Relaxed structures from a DFT study of these cases:
- solid Zn(C14H28N3OS)2 (C14H28N3OS has SMILES CC(C)N(C(=O)N=C([S-])N(C(C)C)C(C)C)C(C)C); molecular crystal, 2 formula units per primitive cell
- gaseous Zn(C14H28N3OS)2 (C14H28N3OS has SMILES CC(C)N(C(=O)N=C([S-])N(C(C)C)C(C)C)C(C)C); 2 formula units per primitive cell

They can include metastable forms, forms that only their symmetry keeps from distorting, and reference structures, such as a clean host or a free molecule. Many lattices were held, and may come from another functional.

The crystal (Zn(C14H28N3OS)2), relaxed in rev-vdW-DF2 with the lattice free:
{"group": "P2_1", "cell": {"a": 11.571, "b": 13.199, "c": 11.706, "beta": 104.59}, "sites": [["C", "2a", 0.0078, 0.8482, 0.0675], ["C", "2a", 0.0094, 0.8222, 0.5856], ["C", "2a", 0.0123, 0.2555, 0.0137], ["C", "2a", 0.0284, 0.1622, 0.5331], ["C", "2a", 0.0399, 0.6542, 0.6862], ["C", "2a", 0.0653, 0.6826, 0.3979], ["C", "2a", 0.0823, 0.371, 0.3573], ["C", "2a", 0.1096, 0.1865, 0.9891], ["C", "2a", 0.1286, 0.6656, 0.8932], ["C", "2a", 0.1356, 0.8639, 0.6349], ["C", "2a", 0.154, 0.193, 0.6022], ["C", "2a", 0.1558, 0.5465, 0.1246], ["C", "2a", 0.1656, 0.6614, 0.1107], ["C", "2a", 0.2607, 0.9387, 0.9528], ["C", "2a", 0.2702, 0.1206, 0.302], ["C", "2a", 0.2948, 0.6993, 0.1466], ["C", "2a", 0.3016, 0.9376, 0.3729], ["C", "2a", 0.3392, 0.0219, 0.2999], ["C", "2a", 0.3678, 0.976, 0.9103], ["C", "2a", 0.3809, 0.5051, 0.4751], ["C", "2a", 0.3812, 0.0911, 0.9159], ["C", "2a", 0.4353, 0.6869, 0.5382], ["C", "2a", 0.4438, 0.7636, 0.8481], ["C", "2a", 0.45, 0.4119, 0.2182], ["C", "2a", 0.4611, 0.5253, 0.7423], ["C", "2a", 0.4636, 0.4321, 0.9171], ["C", "2a", 0.474, 0.3543, 0.1131], ["C", "2a", 0.478, 0.5766, 0.544], ["H", "2a", 0.0172, 0.3432, 0.5084], ["H", "2a", 0.0287, 0.0803, 0.5164], ["H", "2a", 0.0349, 0.8276, 0.1618], ["H", "2a", 0.0412, 0.2815, 0.1058], ["H", "2a", 0.0413, 0.6402, 0.3141], ["H", "2a", 0.0551, 0.3647, 0.2607], ["H", "2a", 0.0617, 0.5222, 0.0995], ["H", "2a", 0.0707, 0.7636, 0.3764], ["H", "2a", 0.0759, 0.8992, 0.0488], ["H", "2a", 0.0765, 0.3905, 0.9454], ["H", "2a", 0.0855, 0.1588, 0.8971], ["H", "2a", 0.0908, 0.4518, 0.3816], ["H", "2a", 0.1191, 0.6966, 0.1718], ["H", "2a", 0.1247, 0.1204, 0.0485], ["H", "2a", 0.1355, 0.9463, 0.6192], ["H", "2a", 0.1542, 0.6571, 0.4482], ["H", "2a", 0.162, 0.2743, 0.6244], ["H", "2a", 0.1662, 0.8496, 0.7301], ["H", "2a", 0.1708, 0.3357, 0.3897], ["H", "2a", 0.1736, 0.1065, 0.2709], ["H", "2a", 0.1777, 0.1511, 0.6863], ["H", "2a", 0.1783, 0.9716, 0.8963], ["H", "2a", 0.1933, 0.5252, 0.2176], ["H", "2a", 0.194, 0.2288, 0.0013], ["H", "2a", 0.1991, 0.8289, 0.5904], ["H", "2a", 0.2044, 0.5054, 0.0696], ["H", "2a", 0.2054, 0.9225, 0.3393], ["H", "2a", 0.2207, 0.1744, 0.5529], ["H", "2a", 0.2526, 0.8557, 0.947], ["H", "2a", 0.2675, 0.9618, 0.0443], ["H", "2a", 0.287, 0.1525, 0.3918], ["H", "2a", 0.2955, 0.1779, 0.2441], ["H", "2a", 0.2988, 0.7826, 0.143], ["H", "2a", 0.3006, 0.1266, 0.8599], ["H", "2a", 0.3016, 0.5068, 0.5104], ["H", "2a", 0.3169, 0.9582, 0.467], ["H", "2a", 0.3211, 0.9956, 0.2081], ["H", "2a", 0.3366, 0.6756, 0.238], ["H", "2a", 0.3471, 0.6678, 0.0885], ["H", "2a", 0.3502, 0.9545, 0.8166], ["H", "2a", 0.3515, 0.8676, 0.3669], ["H", "2a", 0.355, 0.528, 0.3817], ["H", "2a", 0.3568, 0.7856, 0.7901], ["H", "2a", 0.3596, 0.6953, 0.5782], ["H", "2a", 0.3877, 0.3266, 0.0596], ["H", "2a", 0.3932, 0.1193, 0.0063], ["H", "2a", 0.3961, 0.3638, 0.262], ["H", "2a", 0.3996, 0.4819, 0.1893], ["H", "2a", 0.407, 0.7109, 0.4451], ["H", "2a", 0.4143, 0.4266, 0.4797], ["H", "2a", 0.4273, 0.7222, 0.924], ["H", "2a", 0.4476, 0.0739, 0.4992], ["H", "2a", 0.4578, 0.1158, 0.883], ["H", "2a", 0.4674, 0.9314, 0.7147], ["H", "2a", 0.4856, 0.7112, 0.7976], ["H", "2a", 0.4925, 0.2379, 0.416], ["N", "2a", 0.0057, 0.7096, 0.5851], ["N", "2a", 0.064, 0.7024, 0.7882], ["N", "2a", 0.0991, 0.6982, 0.9929], ["N", "2a", 0.4691, 0.0401, 0.3346], ["N", "2a", 0.4807, 0.9221, 0.9664], ["N", "2a", 0.4849, 0.9884, 0.1495], ["O", "2a", 0.2216, 0.6092, 0.906], ["O", "2a", 0.3521, 0.555, 0.7086], ["S", "2a", 0.0382, 0.5191, 0.6742], ["S", "2a", 0.3297, 0.3614, 0.8606], ["Zn", "2a", 0.2287, 0.5035, 0.7854]]}

A free molecule (28 C, 56 H, 6 N, 2 O, 2 S and 1 Zn atoms), relaxed in rev-vdW-DF2:
95
pbc="F F F"
H 4.879 1.512 -2.799
H 5.194 3.203 -3.273
H 4.273 2.14 -4.357
H 2.266 3.929 -4.272
H 3.292 4.922 -3.215
H 1.67 4.422 -2.663
H -0.39 0.774 -3.169
H -0.142 1.015 -4.925
H -0.112 2.413 -3.818
H 3.213 -0.378 -3.846
H 1.83 -0.643 -4.942
H 1.656 -0.944 -3.187
H -4.687 -1.612 3.776
H -5.414 -2.891 2.78
H -4.844 -1.384 2.012
H -1.959 -4.306 3.398
H -3.705 -4.629 3.579
H -2.913 -3.442 4.636
H -0.367 -2.345 4.43
H -0.367 -0.757 5.242
H 0.29 -0.919 3.586
H -1.429 0.967 2.796
H -2.028 1.061 4.48
H -3.161 0.719 3.147
H 4.953 2.43 3.131
H 4.468 2.197 4.831
H 3.99 3.677 3.974
H 2.035 1.558 5.381
H 0.829 1.485 4.071
H 1.463 3.061 4.628
H 0.359 3.492 0.531
H 0.221 4.897 1.628
H -0.098 3.251 2.239
H 3.981 4.388 1.266
H 2.718 5.646 1.261
H 2.735 4.396 -0.011
H -3.938 -4.429 -1.258
H -5.197 -3.275 -1.769
H -4.241 -2.956 -0.297
H -3.295 -0.683 -1.133
H -4.441 -0.859 -2.493
H -2.711 -0.563 -2.815
H -1.991 -2.556 -4.736
H -0.352 -3.169 -5.036
H -0.581 -1.723 -4.02
H -1.613 -5.626 -2.446
H -1.039 -5.479 -4.128
H -2.676 -4.935 -3.704
H 3.428 3.075 -1.547
H 2.161 1.755 -4.548
H -3.256 -3.239 1.583
H -2.622 -1.314 4.453
H 3.092 0.804 3.308
H 2.113 4.115 2.96
H -3.357 -2.924 -3.215
H -0.026 -3.738 -2.679
N 2.157 1.982 -0.189
N -1.93 -2.198 0.235
O 0.926 0.318 -1.269
O -0.557 -0.671 1.345
S 2.94 -0.225 1.226
S 0.541 -3.105 -0.512
C 1.756 1.297 -1.285
C -1.499 -1.543 1.337
C 2.448 1.465 0.988
C -1.172 -2.686 -0.727
N 2.184 1.755 -2.497
N -2.191 -1.748 2.496
N 2.451 2.308 2.061
N -1.771 -2.959 -1.921
C 4.45 2.393 -3.299
C 2.56 4.099 -3.224
C 0.163 1.352 -3.921
C 2.12 -0.291 -3.938
C -4.627 -2.121 2.8
C -2.934 -3.843 3.61
C -0.495 -1.264 4.271
C -2.14 0.54 3.516
C 4.142 2.592 3.857
C 1.728 2.01 4.425
C 0.532 3.842 1.557
C 2.919 4.583 1.052
C -4.197 -3.361 -1.314
C -3.418 -1.081 -2.149
C -1.001 -2.706 -4.276
C -1.636 -4.99 -3.343
C 3.17 2.846 -2.59
C 1.675 1.165 -3.754
C -3.256 -2.764 2.573
C -1.889 -0.96 3.71
C 2.866 1.874 3.41
C 2.011 3.721 1.938
C -3.188 -2.595 -2.179
C -1.056 -3.606 -3.039
Zn 1.061 -1.016 0.218

A free molecule (28 C, 56 H, 6 N, 2 O, 2 S and 1 Zn atoms), relaxed in rev-vdW-DF2:
95
pbc="F F F"
H 4.863 1.427 -2.86
H 5.203 3.112 -3.337
H 4.244 2.069 -4.408
H 2.274 3.899 -4.286
H 3.338 4.867 -3.243
H 1.715 4.399 -2.666
H -0.425 0.786 -3.16
H -0.197 1.041 -4.917
H -0.128 2.426 -3.796
H 3.145 -0.424 -3.891
H 1.744 -0.657 -4.969
H 1.587 -0.964 -3.214
H -4.673 -1.482 3.835
H -5.46 -2.729 2.844
H -4.854 -1.236 2.076
H -2.047 -4.265 3.389
H -3.799 -4.527 3.601
H -2.946 -3.377 4.652
H -0.374 -2.368 4.412
H -0.308 -0.79 5.238
H 0.319 -0.957 3.572
H -1.341 0.994 2.828
H -1.919 1.091 4.519
H -3.077 0.803 3.194
H 5.082 2.267 3.048
H 4.633 2.032 4.758
H 4.176 3.533 3.924
H 2.196 1.457 5.361
H 0.957 1.43 4.08
H 1.649 2.982 4.635
H 0.46 3.48 0.569
H 0.386 4.877 1.68
H 0.037 3.235 2.284
H 4.121 4.269 1.226
H 2.894 5.562 1.263
H 2.846 4.326 -0.022
H -4.073 -4.318 -1.217
H -5.306 -3.132 -1.717
H -4.326 -2.835 -0.257
H -3.327 -0.591 -1.107
H -4.495 -0.737 -2.452
H -2.761 -0.489 -2.796
H -2.122 -2.505 -4.724
H -0.504 -3.162 -5.043
H -0.681 -1.708 -4.029
H -1.795 -5.579 -2.43
H -1.24 -5.451 -4.12
H -2.856 -4.863 -3.677
H 3.461 3.013 -1.583
H 2.122 1.732 -4.568
H -3.336 -3.139 1.606
H -2.592 -1.259 4.48
H 3.181 0.692 3.257
H 2.286 4.032 2.961
H -3.476 -2.832 -3.185
H -0.162 -3.734 -2.69
N 2.199 1.928 -0.208
N -1.987 -2.142 0.247
O 0.91 0.302 -1.279
O -0.554 -0.661 1.345
S 2.956 -0.312 1.171
S 0.449 -3.118 -0.531
C 1.762 1.263 -1.301
C -1.523 -1.503 1.346
C 2.504 1.392 0.958
C -1.255 -2.651 -0.723
N 2.177 1.721 -2.518
N -2.207 -1.691 2.513
N 2.554 2.224 2.038
N -1.876 -2.908 -1.911
C 4.443 2.317 -3.352
C 2.589 4.06 -3.242
C 0.127 1.362 -3.914
C 2.053 -0.316 -3.968
C -4.648 -1.986 2.855
C -3.001 -3.77 3.623
C -0.467 -1.282 4.265
C -2.059 0.584 3.551
C 4.294 2.445 3.795
C 1.878 1.926 4.417
C 0.666 3.815 1.593
C 3.06 4.496 1.039
C -4.304 -3.243 -1.273
C -3.474 -0.986 -2.121
C -1.13 -2.68 -4.276
C -1.813 -4.944 -3.329
C 3.184 2.792 -2.622
C 1.638 1.147 -3.769
C -3.303 -2.672 2.6
C -1.859 -0.925 3.728
C 2.987 1.768 3.373
C 2.15 3.65 1.938
C -3.285 -2.506 -2.151
C -1.193 -3.576 -3.036
Zn 1.038 -1.046 0.195
